Relaxed structures: P31c Si3N4(10-10) on I41/a SrWO4(001)

2 cells of Si3N4(10-10) on 3 of SrWO4(001), with [0001] along [100]; the film is strained by +4.7% and −3.7% in the plane and −0.4% along its normal. The learned potential PET-MAD placed the film on the substrate, for up to three pairs of terminations. DFT then relaxed up to 6 Å on each side of the interface, with the rest of the substrate held and the rest of the film rigid, and the same atoms of each slab alone.

The interface (96 N, 84 O, 72 Si, 21 Sr and 21 W atoms), relaxed in r2SCAN+rVV10:
294
Lattice="5.4062 0 0 0 16.2186 0 0 0 53.76" pbc="T T F"
O 4.549 1.18 6.746
O 0.85 4.234 6.745
O 4.549 6.586 6.746
O 0.85 9.64 6.745
O 4.549 11.992 6.746
O 0.85 15.046 6.745
W 5.401 0.002 7.746
Sr 2.697 2.704 7.697
W 5.401 5.408 7.746
Sr 2.697 8.11 7.697
W 5.401 10.814 7.746
Sr 2.697 13.516 7.697
O 1.288 0.875 8.665
O 4.111 4.533 8.663
O 1.288 6.281 8.665
O 4.111 9.939 8.663
O 1.288 11.687 8.665
O 4.111 15.345 8.663
O 4.134 1.89 9.652
O 1.267 3.517 9.653
O 4.134 7.296 9.652
O 1.267 8.923 9.653
O 4.134 12.702 9.652
O 1.267 14.33 9.653
Sr 2.701 0 10.626
W 5.404 2.703 10.614
Sr 2.701 5.406 10.626
W 5.404 8.109 10.614
Sr 2.701 10.813 10.626
W 5.404 13.515 10.614
O 0.777 1.449 11.613
O 4.627 3.958 11.613
O 0.777 6.855 11.613
O 4.627 9.364 11.613
O 0.777 12.262 11.613
O 4.627 14.77 11.613
O 3.48 1.431 12.613
O 1.926 3.975 12.613
O 3.48 6.837 12.613
O 1.926 9.382 12.613
O 3.48 12.243 12.613
O 1.926 14.788 12.613
Sr 0 0 13.601
W 2.703 2.703 13.601
Sr 0 5.406 13.601
W 2.703 8.109 13.601
Sr 0 10.812 13.601
W 2.703 13.515 13.601
O 1.431 1.926 14.59
O 3.975 3.48 14.59
O 1.431 7.332 14.59
O 3.975 8.886 14.59
O 1.431 12.738 14.59
O 3.975 14.293 14.59
O 3.975 0.777 15.573
O 1.431 4.629 15.573
O 3.975 6.183 15.573
O 1.431 10.035 15.573
O 3.975 11.59 15.573
O 1.431 15.441 15.573
W 2.703 0 16.562
Sr 0 2.703 16.562
W 2.703 5.406 16.562
Sr 0 8.109 16.562
W 2.703 10.812 16.562
Sr 0 13.515 16.562
O 1.926 1.272 17.55
O 3.48 4.134 17.55
O 1.926 6.678 17.55
O 3.48 9.54 17.55
O 1.926 12.085 17.55
O 3.48 14.946 17.55
O 4.629 1.272 18.534
O 0.777 4.134 18.534
O 4.629 6.678 18.534
O 0.777 9.54 18.534
O 4.629 12.085 18.534
O 0.777 14.946 18.534
W 0 0 19.523
Sr 2.703 2.703 19.523
W 0 5.406 19.523
Sr 2.703 8.109 19.523
W 0 10.812 19.523
Sr 2.703 13.515 19.523
O 1.272 0.777 20.511
O 4.134 4.629 20.511
O 1.272 6.183 20.511
O 4.134 10.035 20.511
O 1.272 11.59 20.511
O 4.134 15.441 20.511
O 4.213 1.879 21.428
O 4.243 7.342 21.444
O 1.268 3.52 21.498
O 1.205 8.978 21.515
O 1.236 14.269 21.462
O 4.091 12.723 21.617
Sr 2.748 -0.001 22.342
W 0.025 2.685 22.463
Sr 2.72 5.409 22.492
W 5.371 8.195 22.548
W 0.023 13.486 22.518
Sr 2.643 10.792 22.571
O 4.632 9.551 23.442
O 0.944 1.489 23.464
O 4.588 3.867 23.464
O 1.084 7.163 23.535
O 4.641 14.736 23.529
O 0.763 12.241 23.552
O 3.721 7.042 23.996
O 3.64 1.34 24.234
O 1.979 14.781 24.16
O 1.991 3.97 24.58
O 1.871 9.512 24.761
W 2.569 7.87 25.088
Sr 0.125 0.027 25.225
O 3.477 12.46 25.221
W 2.841 2.581 25.261
W 2.579 13.937 25.588
Sr 0.152 11.017 25.999
O 1.637 6.788 26.065
O 3.895 8.37 26.333
O 1.057 13.501 26.289
O 1.652 1.661 26.357
O 4.065 3.122 26.359
O 3.456 15.407 26.432
Sr 0.385 4.836 27.029
Si 4.051 8.098 27.965
Si 3.944 15.893 27.976
N 0.216 0.175 28.056
Si 1.376 1.505 28.083
N 0.236 8.488 28.424
N 0.956 11.251 28.448
N 1.071 3.035 28.595
N 4.238 6.443 28.588
N 2.817 0.709 28.674
N 2.89 9.002 28.738
N 4.289 14.433 28.778
N 1.563 5.908 28.873
Si 1.306 9.703 28.948
N 1.623 13.922 29.052
Si 0.382 6.956 29.298
Si 0.419 15.049 29.268
Si 2.986 5.912 29.726
Si 1.317 12.301 29.732
Si 3.096 14.036 29.923
Si 1.468 3.455 30.203
Si 3.018 0.854 30.445
N 3.009 4.287 30.444
Si 3.045 8.874 30.473
N 2.943 12.403 30.476
N 1.559 9.676 30.707
N 1.685 1.799 30.918
N 4.385 1.757 30.911
N 0.37 15.485 30.943
N 3.052 7.218 30.96
N 0.292 7.255 30.997
N 4.334 9.831 31.014
N 0.153 12.57 31.041
N 3.075 15.423 31.008
N 0.268 4.299 31.172
Si 4.173 3.441 31.413
Si 4.139 11.544 31.392
Si 0.354 0.911 31.52
Si 0.301 8.918 31.541
Si 0.343 5.85 32.006
Si 0.317 14.05 31.994
Si 3.054 6.944 32.655
Si 3.049 15.089 32.688
N 4.363 5.904 33.032
N 4.357 14.05 33.044
N 3.834 3.204 33.111
N 1.668 6.017 33.07
N 3.858 11.331 33.106
N 1.653 14.149 33.059
N 0.208 0.933 33.237
N 0.217 9.043 33.247
N 2.929 0.366 33.551
N 2.929 8.476 33.551
Si 4.123 1.608 33.794
Si 4.123 9.717 33.794
Si 4.119 4.601 34.134
Si 4.119 12.71 34.134
Si 1.417 0.547 34.397
Si 1.417 8.656 34.397
Si 1.418 5.661 34.739
Si 1.418 13.771 34.739
N 0.225 4.419 34.98
N 0.225 12.528 34.98
N 2.909 4.968 35.298
N 2.909 13.077 35.298
N 1.12 7.258 35.391
N 1.12 15.367 35.391
N 1.641 1.871 35.511
N 4.36 1.997 35.47
N 1.641 9.981 35.511
N 4.36 10.106 35.47
Si 0.34 2.931 35.884
Si 0.34 11.041 35.884
Si 3.032 1.842 36.531
Si 3.032 9.951 36.531
Si 3.035 4.9 37.021
Si 3.035 13.009 37.021
Si 1.452 7.476 37.072
Si 1.452 15.585 37.072
N 2.939 0.247 37.284
N 2.939 8.356 37.284
N 0.333 3.241 37.6
N 3.038 3.242 37.613
N 1.66 5.795 37.574
N 4.364 5.797 37.637
N 0.333 11.35 37.6
N 3.038 11.352 37.613
N 1.66 13.904 37.574
N 4.364 13.906 37.637
N 0.238 0.246 37.929
N 0.238 8.355 37.929
Si 4.154 7.477 38.139
Si 4.154 15.586 38.139
Si 0.33 4.899 38.19
Si 0.33 13.009 38.19
Si 0.327 1.841 38.681
Si 0.327 9.95 38.681
Si 3.04 2.932 39.327
Si 3.04 11.041 39.327
N 4.34 1.868 39.699
N 1.654 1.998 39.743
N 4.34 9.978 39.699
N 1.654 10.107 39.743
N 3.821 7.258 39.82
N 3.821 15.367 39.82
N 0.207 4.969 39.914
N 0.207 13.079 39.914
N 2.929 4.421 40.231
N 2.929 12.53 40.231
Si 4.123 5.662 40.474
Si 4.123 13.771 40.474
Si 4.119 0.546 40.814
Si 4.119 8.655 40.814
Si 1.417 4.601 41.077
Si 1.417 12.711 41.077
Si 1.418 1.607 41.418
Si 1.418 9.716 41.418
N 0.225 0.364 41.659
N 0.225 8.474 41.659
N 2.909 0.913 41.977
N 2.909 9.022 41.977
N 1.12 3.203 42.07
N 1.649 5.934 42.139
N 4.357 6.024 42.142
N 1.12 11.312 42.07
N 1.649 14.043 42.139
N 4.357 14.133 42.142
Si 0.338 6.955 42.529
Si 0.338 15.065 42.529
Si 3.011 5.883 43.184
Si 3.011 13.992 43.184
Si 2.999 0.814 43.682
Si 2.999 8.924 43.682
Si 1.431 3.439 43.803
Si 1.431 11.549 43.803
N 2.888 4.4 44.088
N 2.888 12.509 44.088
N 1.616 1.716 44.201
N 0.357 7.244 44.221
N 3.002 7.272 44.22
N 1.616 9.825 44.201
N 0.357 15.353 44.221
N 3.002 15.381 44.22
N 4.249 1.545 44.537
N 4.249 9.654 44.537
Si 0.314 0.78 44.711
N 0.263 4.301 44.744
Si 0.314 8.889 44.711
N 0.263 12.411 44.744
Si 0.372 5.91 45.372
Si 0.372 14.019 45.372
Si 4.005 4.162 45.453
Si 4.005 12.271 45.453
Si 3.113 6.889 45.901
Si 3.113 14.999 45.901
N 4.28 5.77 46.16
N 4.28 13.879 46.16
Si 3.975 1.641 46.32
Si 3.975 9.75 46.32
N 0.174 0.886 46.521
N 1.538 6.437 46.533
N 0.174 8.996 46.521
N 1.538 14.546 46.533
N 3.557 3.149 46.676
N 3.557 11.259 46.676
N 3.021 0.29 46.834
N 3.021 8.399 46.834
Si 1.398 8.054 47.017
Si 1.398 16.163 47.017

The strained slab of P31c Si3N4(10-10) alone (96 N and 72 Si atoms), relaxed in r2SCAN+rVV10:
168
Lattice="5.4062 0 0 0 16.2186 0 0 0 32" pbc="T T F"
Si 4.144 8.086 6.578
Si 4.144 16.195 6.577
N 0.357 0.32 6.764
N 0.357 8.43 6.764
N 0.905 3.174 6.909
N 0.905 11.283 6.909
N 2.923 0.917 7.071
N 4.28 6.47 7.066
N 2.923 9.026 7.071
N 4.28 14.579 7.066
Si 1.324 1.665 7.281
Si 1.324 9.775 7.281
N 1.622 5.797 7.428
N 1.622 13.906 7.428
Si 0.451 6.916 7.696
Si 0.451 15.025 7.696
Si 1.346 4.188 8.134
Si 1.346 12.297 8.133
Si 3.117 5.934 8.224
Si 3.117 14.043 8.223
N 3.008 4.321 8.838
N 3.007 12.43 8.838
Si 3.07 0.797 8.883
Si 3.071 8.906 8.883
N 1.59 1.558 9.06
N 1.59 9.668 9.06
N 4.366 1.738 9.392
N 0.336 7.289 9.383
N 3.099 7.261 9.387
N 4.367 9.848 9.393
N 0.336 15.398 9.382
N 3.099 15.37 9.387
N 0.216 4.434 9.484
N 0.217 12.543 9.484
Si 4.178 3.461 9.776
Si 4.179 11.571 9.776
Si 0.335 0.834 9.925
Si 0.336 8.943 9.925
Si 0.342 5.899 10.419
Si 0.342 14.009 10.419
Si 3.074 6.966 11.079
Si 3.074 15.076 11.079
N 3.884 3.229 11.497
N 4.386 5.949 11.466
N 1.685 6.038 11.467
N 3.884 11.338 11.497
N 1.685 14.147 11.467
N 4.386 14.058 11.467
N 0.252 0.95 11.634
N 0.252 9.06 11.634
N 2.959 0.378 11.949
N 2.959 8.488 11.949
Si 4.154 1.62 12.192
Si 4.154 9.729 12.192
Si 4.149 4.613 12.532
Si 4.149 12.722 12.532
Si 1.448 0.559 12.795
Si 1.448 8.668 12.795
Si 1.449 5.673 13.136
Si 1.449 13.783 13.136
N 0.255 4.431 13.377
N 0.255 12.54 13.377
N 2.94 4.98 13.695
N 2.94 13.089 13.695
N 1.15 7.27 13.788
N 1.15 15.379 13.788
N 1.672 1.883 13.908
N 4.391 2.009 13.867
N 1.672 9.993 13.908
N 4.391 10.118 13.867
Si 0.37 2.943 14.282
Si 0.37 11.053 14.282
Si 3.062 1.854 14.928
Si 3.062 9.963 14.928
Si 3.065 4.912 15.418
Si 3.065 13.021 15.418
Si 1.482 7.488 15.469
Si 1.482 15.597 15.469
N 2.97 0.259 15.682
N 2.97 8.368 15.682
N 0.363 3.253 15.997
N 3.068 3.254 16.011
N 1.691 5.807 15.971
N 4.394 5.809 16.035
N 0.363 11.362 15.997
N 3.068 11.364 16.011
N 1.691 13.916 15.971
N 4.394 13.918 16.035
N 0.268 0.258 16.326
N 0.268 8.367 16.326
Si 4.185 7.489 16.537
Si 4.185 15.598 16.537
Si 0.361 4.911 16.588
Si 0.361 13.021 16.588
Si 0.357 1.853 17.079
Si 0.357 9.962 17.079
Si 3.07 2.944 17.725
Si 3.07 11.053 17.725
N 4.37 1.88 18.096
N 1.684 2.01 18.141
N 4.37 9.99 18.096
N 1.684 10.119 18.141
N 3.851 7.27 18.218
N 3.851 15.379 18.218
N 0.237 4.981 18.311
N 0.237 13.091 18.311
N 2.959 4.433 18.628
N 2.959 12.542 18.628
Si 4.154 5.674 18.871
Si 4.154 13.783 18.871
Si 4.149 0.558 19.212
Si 4.149 8.667 19.212
Si 1.448 4.614 19.474
Si 1.448 12.723 19.474
Si 1.449 1.619 19.816
Si 1.449 9.728 19.816
N 0.255 0.376 20.057
N 0.255 8.486 20.057
N 2.94 0.925 20.375
N 2.94 9.034 20.375
N 1.15 3.215 20.468
N 1.68 5.946 20.536
N 4.388 6.035 20.539
N 1.15 11.325 20.468
N 1.68 14.055 20.536
N 4.388 14.145 20.539
Si 0.368 6.967 20.926
Si 0.368 15.077 20.926
Si 3.041 5.895 21.581
Si 3.041 14.004 21.581
Si 3.029 0.826 22.079
Si 3.029 8.935 22.079
Si 1.462 3.451 22.201
Si 1.462 11.561 22.201
N 2.918 4.412 22.485
N 2.918 12.521 22.485
N 1.646 1.728 22.598
N 0.388 7.256 22.619
N 3.032 7.284 22.618
N 1.646 9.837 22.598
N 0.388 15.365 22.619
N 3.032 15.393 22.618
N 4.279 1.557 22.934
N 4.279 9.666 22.934
Si 0.344 0.792 23.108
N 0.293 4.313 23.142
Si 0.344 8.901 23.108
N 0.293 12.423 23.142
Si 0.402 5.922 23.77
Si 0.402 14.031 23.77
Si 4.035 4.174 23.85
Si 4.035 12.283 23.85
Si 3.143 6.901 24.299
Si 3.143 15.011 24.299
N 4.311 5.782 24.558
N 4.311 13.891 24.558
Si 4.006 1.653 24.717
Si 4.006 9.762 24.717
N 0.204 0.898 24.918
N 1.568 6.449 24.931
N 0.204 9.008 24.918
N 1.568 14.558 24.931
N 3.588 3.162 25.074
N 3.588 11.271 25.074
N 3.052 0.302 25.232
N 3.052 8.411 25.232
Si 1.428 8.066 25.414
Si 1.428 16.175 25.414

The interface (96 N, 84 O, 72 Si, 21 Sr and 21 W atoms), relaxed in r2SCAN+rVV10:
294
Lattice="5.4062 0 0 0 16.2186 0 0 0 56" pbc="T T F"
O 4.549 1.18 7.223
O 0.85 4.234 7.222
O 4.549 6.586 7.223
O 0.85 9.64 7.222
O 4.549 11.992 7.223
O 0.85 15.046 7.222
W 5.401 0.002 8.223
Sr 2.697 2.704 8.174
W 5.401 5.408 8.223
Sr 2.697 8.11 8.174
W 5.401 10.814 8.223
Sr 2.697 13.516 8.174
O 1.288 0.875 9.141
O 4.111 4.533 9.14
O 1.288 6.281 9.141
O 4.111 9.939 9.14
O 1.288 11.687 9.141
O 4.111 15.345 9.14
O 4.134 1.89 10.128
O 1.267 3.517 10.13
O 4.134 7.296 10.128
O 1.267 8.923 10.13
O 4.134 12.702 10.128
O 1.267 14.33 10.13
Sr 2.701 0 11.103
W 5.404 2.703 11.091
Sr 2.701 5.406 11.103
W 5.404 8.109 11.091
Sr 2.701 10.813 11.103
W 5.404 13.515 11.091
O 0.777 1.449 12.09
O 4.627 3.958 12.09
O 0.777 6.855 12.09
O 4.627 9.364 12.09
O 0.777 12.262 12.09
O 4.627 14.77 12.09
O 3.48 1.431 13.089
O 1.926 3.975 13.089
O 3.48 6.837 13.089
O 1.926 9.382 13.089
O 3.48 12.243 13.089
O 1.926 14.788 13.089
Sr 0 0 14.078
W 2.703 2.703 14.078
Sr 0 5.406 14.078
W 2.703 8.109 14.078
Sr 0 10.812 14.078
W 2.703 13.515 14.078
O 1.431 1.926 15.066
O 3.975 3.48 15.066
O 1.431 7.332 15.066
O 3.975 8.886 15.066
O 1.431 12.738 15.066
O 3.975 14.293 15.066
O 3.975 0.777 16.05
O 1.431 4.629 16.05
O 3.975 6.183 16.05
O 1.431 10.035 16.05
O 3.975 11.59 16.05
O 1.431 15.441 16.05
W 2.703 0 17.039
Sr 0 2.703 17.039
W 2.703 5.406 17.039
Sr 0 8.109 17.039
W 2.703 10.812 17.039
Sr 0 13.515 17.039
O 1.926 1.272 18.027
O 3.48 4.134 18.027
O 1.926 6.678 18.027
O 3.48 9.54 18.027
O 1.926 12.085 18.027
O 3.48 14.946 18.027
O 4.629 1.272 19.011
O 0.777 4.134 19.011
O 4.629 6.678 19.011
O 0.777 9.54 19.011
O 4.629 12.085 19.011
O 0.777 14.946 19.011
W 0 0 19.999
Sr 2.703 2.703 19.999
W 0 5.406 19.999
Sr 2.703 8.109 19.999
W 0 10.812 19.999
Sr 2.703 13.515 19.999
O 1.272 0.777 20.988
O 4.134 4.629 20.988
O 1.272 6.183 20.988
O 4.134 10.035 20.988
O 1.272 11.59 20.988
O 4.134 15.441 20.988
O 1.198 8.905 21.904
O 4.082 1.942 22.045
O 4.144 7.282 21.961
O 4.178 12.78 21.954
O 1.259 14.331 21.986
O 1.363 3.389 22.085
W 0.018 8.058 22.933
Sr 2.745 10.879 22.883
Sr 2.649 0.007 23.033
W 5.403 2.678 23.004
Sr 2.756 5.341 23.005
W 0.008 13.54 22.991
O 0.852 6.768 23.842
O 4.7 4 23.947
O 0.787 12.216 23.894
O 4.544 9.208 24.005
O 4.548 14.771 23.977
O 0.587 1.383 24.081
O 1.898 9.471 24.604
O 1.793 14.702 24.827
O 3.555 12.138 24.922
O 3.568 6.727 24.963
O 1.97 3.887 25.5
W 2.748 8.226 25.604
O 3.019 1.178 25.798
W 2.604 13.398 25.797
Sr 0.045 10.625 25.902
Sr 0.121 5.6 26.064
Sr 5.377 15.961 26.069
O 1.341 7.646 26.438
W 2.893 2.787 26.536
O 4.492 3.432 26.588
O 1.324 12.573 26.682
O 3.757 9.001 26.835
O 3.717 14.199 26.903
N 0.059 1.241 28.344
O 2.223 2.91 28.296
N 0.728 9.617 28.463
N 1.03 14.824 28.616
N 0.848 6.68 28.76
Si 0.787 2.55 29.09
N 5.338 4.036 29.127
N 2.387 12.094 29.119
Si 0.314 8.145 29.186
Si 0.189 16.083 29.228
Si 1.534 10.674 29.399
Si 1.34 13.547 29.644
Si 0.923 5.361 29.778
Si 4.096 4.302 30.404
Si 3.672 12.521 30.366
N 2.499 5.143 30.591
N 5.209 13.337 30.584
N 4.861 8.264 30.704
N 1.081 2.191 30.829
N 4.814 16.156 30.753
N 2.559 13.733 30.861
N 1.117 10.486 31.028
N 5.183 5.442 31.07
N 3.797 2.776 31.189
N 3.779 11.005 31.259
Si 4.996 1.557 31.458
Si 5.011 9.812 31.501
Si 4.992 14.739 31.757
Si 4.981 6.885 31.875
Si 2.267 2.671 32.008
Si 2.313 10.843 32.186
Si 2.282 5.683 32.327
Si 2.282 13.885 32.51
N 1.127 6.989 32.652
N 1.03 15.023 32.724
N 2.034 4.097 33.039
N 3.708 6.526 32.981
N 3.807 14.51 32.999
N 5.196 1.237 33.14
N 1.995 12.258 33.097
N 2.478 1.374 33.191
N 5.228 9.346 33.156
N 2.524 9.519 33.254
Si 1.174 0.322 33.577
Si 1.243 8.436 33.584
Si 3.877 1.425 34.204
Si 3.925 9.532 34.246
Si 3.917 6.481 34.709
Si 3.917 14.59 34.709
Si 2.334 3.905 34.76
Si 2.334 12.014 34.76
N 3.822 3.025 34.972
N 3.822 11.134 34.972
N 1.215 0.031 35.288
N 3.92 0.029 35.301
N 2.542 5.586 35.262
N 5.246 5.584 35.326
N 1.215 8.14 35.288
N 3.92 8.139 35.301
N 2.542 13.695 35.262
N 5.246 13.693 35.326
N 1.12 3.026 35.617
N 1.12 11.135 35.617
Si 5.037 3.904 35.828
Si 5.037 12.013 35.828
Si 1.212 6.482 35.878
Si 1.212 14.591 35.878
Si 1.209 1.431 36.37
Si 1.209 9.54 36.37
Si 3.922 0.34 37.016
Si 3.922 8.449 37.016
N 2.536 1.274 37.431
N 5.222 1.403 37.387
N 2.536 9.383 37.431
N 5.222 9.513 37.387
N 4.703 4.123 37.508
N 4.703 12.233 37.508
N 1.089 6.412 37.602
N 1.089 14.521 37.602
N 3.811 6.96 37.919
N 3.811 15.069 37.919
Si 5.005 5.719 38.162
Si 5.005 13.828 38.162
Si 5.001 2.726 38.502
Si 5.001 10.835 38.502
Si 2.299 6.779 38.765
Si 2.299 14.889 38.765
Si 2.301 1.665 39.106
Si 2.301 9.774 39.106
N 1.107 2.907 39.347
N 1.107 11.017 39.347
N 3.791 2.359 39.666
N 3.791 10.468 39.666
N 2.002 0.069 39.758
N 5.242 5.329 39.838
N 2.002 8.178 39.758
N 5.242 13.439 39.838
N 2.524 5.455 39.879
N 2.524 13.564 39.879
Si 1.222 4.395 40.252
Si 1.222 12.504 40.252
Si 3.914 5.484 40.899
Si 3.914 13.594 40.899
Si 3.917 2.426 41.389
Si 2.334 7.96 41.44
Si 3.917 10.536 41.389
Si 2.334 16.069 41.44
N 3.822 7.079 41.652
N 3.822 15.188 41.652
N 2.542 1.532 41.941
N 2.542 9.641 41.941
N 5.246 1.529 42.005
N 1.215 4.085 41.968
N 3.92 4.084 41.981
N 5.246 9.638 42.005
N 1.215 12.194 41.968
N 3.92 12.193 41.981
N 1.12 7.08 42.297
N 1.12 15.19 42.297
Si 5.037 7.959 42.507
Si 5.037 16.068 42.507
Si 1.212 2.427 42.558
Si 1.212 10.536 42.558
Si 1.209 5.486 43.049
Si 1.209 13.595 43.049
Si 3.911 4.394 43.678
Si 3.911 12.503 43.678
N 5.207 5.454 44.047
N 5.207 13.563 44.047
N 2.514 5.304 44.122
N 2.514 13.413 44.122
N 4.694 0.07 44.192
N 4.694 8.179 44.192
N 1.089 2.36 44.287
N 1.089 10.469 44.287
N 3.794 2.911 44.569
N 3.794 11.02 44.569
Si 4.976 1.691 44.82
Si 4.976 9.8 44.82
Si 4.939 6.75 45.171
Si 4.939 14.86 45.171
Si 2.321 2.715 45.472
Si 2.321 10.824 45.472
Si 2.295 5.644 45.806
Si 2.295 13.753 45.806
N 1.079 6.9 46.026
N 1.079 15.009 46.026
N 3.772 6.346 46.334
N 3.772 14.455 46.334
Si 1.255 0.384 46.503
N 2.629 1.282 46.456
N 5.292 1.325 46.474
N 2.053 4.08 46.51
Si 1.255 8.493 46.503
N 2.629 9.391 46.456
N 5.292 9.434 46.474
N 2.053 12.189 46.51
Si 3.991 1.348 47.694
Si 3.991 9.457 47.694
Si 2.881 4.04 48.073
Si 3.693 6.649 48.079
Si 2.881 12.149 48.073
Si 3.693 14.759 48.079
N 3.84 2.811 48.425
N 3.84 10.92 48.425
N 4.177 8.086 48.596
N 4.177 16.195 48.596
N 2.784 5.512 48.784
N 2.784 13.622 48.784

The strained slab of P31c Si3N4(10-10) alone (96 N and 72 Si atoms), relaxed in r2SCAN+rVV10:
168
Lattice="5.4062 0 0 0 16.2186 0 0 0 33.6" pbc="T T F"
N 0.163 1.287 6.594
N 0.677 9.601 6.703
N 1.075 14.773 6.861
N 1.044 6.758 7.023
N 5.369 4.094 7.326
N 2.343 12.091 7.312
Si 0.24 16.054 7.371
Si 0.547 2.548 7.498
Si 0.375 8.149 7.458
Si 1.484 10.67 7.6
Si 1.33 13.517 7.895
Si 0.981 5.422 7.979
Si 3.656 12.492 8.58
Si 4.125 4.347 8.667
N 2.528 5.123 8.839
N 5.19 13.316 8.819
N 4.843 16.146 8.935
N 4.862 8.252 8.955
N 1.058 2.231 9.126
N 2.552 13.691 9.106
N 5.235 5.467 9.284
N 1.105 10.499 9.256
N 3.806 2.774 9.4
N 3.766 10.987 9.481
Si 4.976 1.507 9.709
Si 5.008 9.808 9.728
Si 4.989 14.727 9.964
Si 5.003 6.898 10.114
Si 2.28 2.692 10.262
Si 2.305 10.839 10.41
Si 2.298 5.691 10.57
Si 2.287 13.874 10.748
N 1.145 6.988 10.901
N 1.032 15.018 10.946
N 3.734 6.508 11.216
N 3.81 14.521 11.23
N 2.05 4.105 11.282
N 2.001 12.251 11.34
N 5.189 1.213 11.38
N 2.479 1.379 11.426
N 5.231 9.344 11.391
N 2.527 9.521 11.49
Si 1.179 0.306 11.808
Si 1.248 8.442 11.823
Si 3.877 1.418 12.449
Si 3.93 9.531 12.479
Si 3.926 6.478 12.946
Si 3.926 14.587 12.946
Si 2.343 3.901 12.997
Si 2.343 12.011 12.997
N 3.831 3.021 13.209
N 3.831 11.13 13.209
N 1.224 0.027 13.525
N 3.93 0.026 13.538
N 2.552 5.583 13.498
N 1.224 8.136 13.525
N 3.93 8.135 13.538
N 2.552 13.692 13.498
N 5.255 5.58 13.562
N 5.255 13.69 13.562
N 1.13 3.022 13.854
N 1.13 11.132 13.854
Si 5.046 3.901 14.064
Si 1.222 6.478 14.115
Si 5.046 12.01 14.064
Si 1.222 14.587 14.115
Si 1.218 1.428 14.607
Si 1.218 9.537 14.607
Si 3.931 0.337 15.252
Si 3.931 8.446 15.252
N 5.231 1.4 15.623
N 5.231 9.509 15.623
N 2.545 1.27 15.668
N 4.712 4.12 15.745
N 2.545 9.38 15.668
N 4.712 12.229 15.745
N 1.098 6.408 15.839
N 1.098 14.518 15.839
N 3.821 6.957 16.156
N 3.821 15.066 16.156
Si 5.015 5.715 16.399
Si 5.015 13.825 16.399
Si 5.01 2.722 16.739
Si 5.01 10.832 16.739
Si 2.309 6.776 17.002
Si 2.309 14.885 17.002
Si 2.31 1.661 17.343
Si 2.31 9.771 17.343
N 1.116 2.904 17.584
N 1.116 11.013 17.584
N 3.801 2.355 17.902
N 3.801 10.465 17.902
N 2.011 0.065 17.995
N 2.011 8.174 17.995
N 5.252 5.326 18.075
N 2.533 5.452 18.116
N 5.252 13.435 18.075
N 2.533 13.561 18.116
Si 1.232 4.391 18.489
Si 1.232 12.501 18.489
Si 3.924 5.481 19.136
Si 3.924 13.59 19.136
Si 3.926 2.423 19.626
Si 3.926 10.532 19.626
Si 2.343 7.956 19.677
Si 2.343 16.065 19.677
N 3.831 7.076 19.889
N 3.831 15.185 19.889
N 2.552 1.528 20.178
N 5.255 1.526 20.242
N 1.224 4.082 20.205
N 3.93 4.081 20.218
N 2.552 9.637 20.178
N 5.255 9.635 20.242
N 1.224 12.191 20.205
N 3.93 12.19 20.218
N 1.13 7.077 20.534
N 1.13 15.186 20.534
Si 5.046 7.955 20.744
Si 5.046 16.065 20.744
Si 1.222 2.424 20.795
Si 1.222 10.533 20.795
Si 1.218 5.482 21.286
Si 1.218 13.592 21.286
Si 3.92 4.391 21.915
Si 3.92 12.5 21.915
N 5.216 5.451 22.284
N 5.216 13.56 22.284
N 4.704 0.066 22.428
N 2.523 5.301 22.358
N 4.704 8.175 22.428
N 2.523 13.41 22.358
N 1.098 2.357 22.524
N 1.098 10.466 22.524
N 3.804 2.907 22.806
N 3.804 11.017 22.806
Si 4.985 1.688 23.057
Si 4.985 9.797 23.057
Si 4.948 6.747 23.408
Si 4.948 14.856 23.408
Si 2.33 2.711 23.709
Si 2.33 10.82 23.709
Si 2.304 5.641 24.043
Si 2.304 13.75 24.043
N 1.088 6.896 24.263
N 1.088 15.006 24.263
N 3.781 6.343 24.571
N 3.781 14.452 24.571
Si 1.264 0.381 24.74
N 2.638 1.278 24.693
N 5.301 1.322 24.71
N 2.062 4.076 24.747
Si 1.264 8.49 24.74
N 2.638 9.388 24.693
N 5.301 9.431 24.71
N 2.062 12.186 24.747
Si 4.001 1.344 25.93
Si 4.001 9.454 25.93
Si 2.89 4.036 26.31
Si 3.703 6.646 26.316
Si 2.89 12.145 26.31
Si 3.703 14.755 26.316
N 3.849 2.807 26.662
N 3.849 10.916 26.662
N 4.186 8.083 26.833
N 4.186 16.192 26.833
N 2.794 5.509 27.02
N 2.794 13.618 27.02
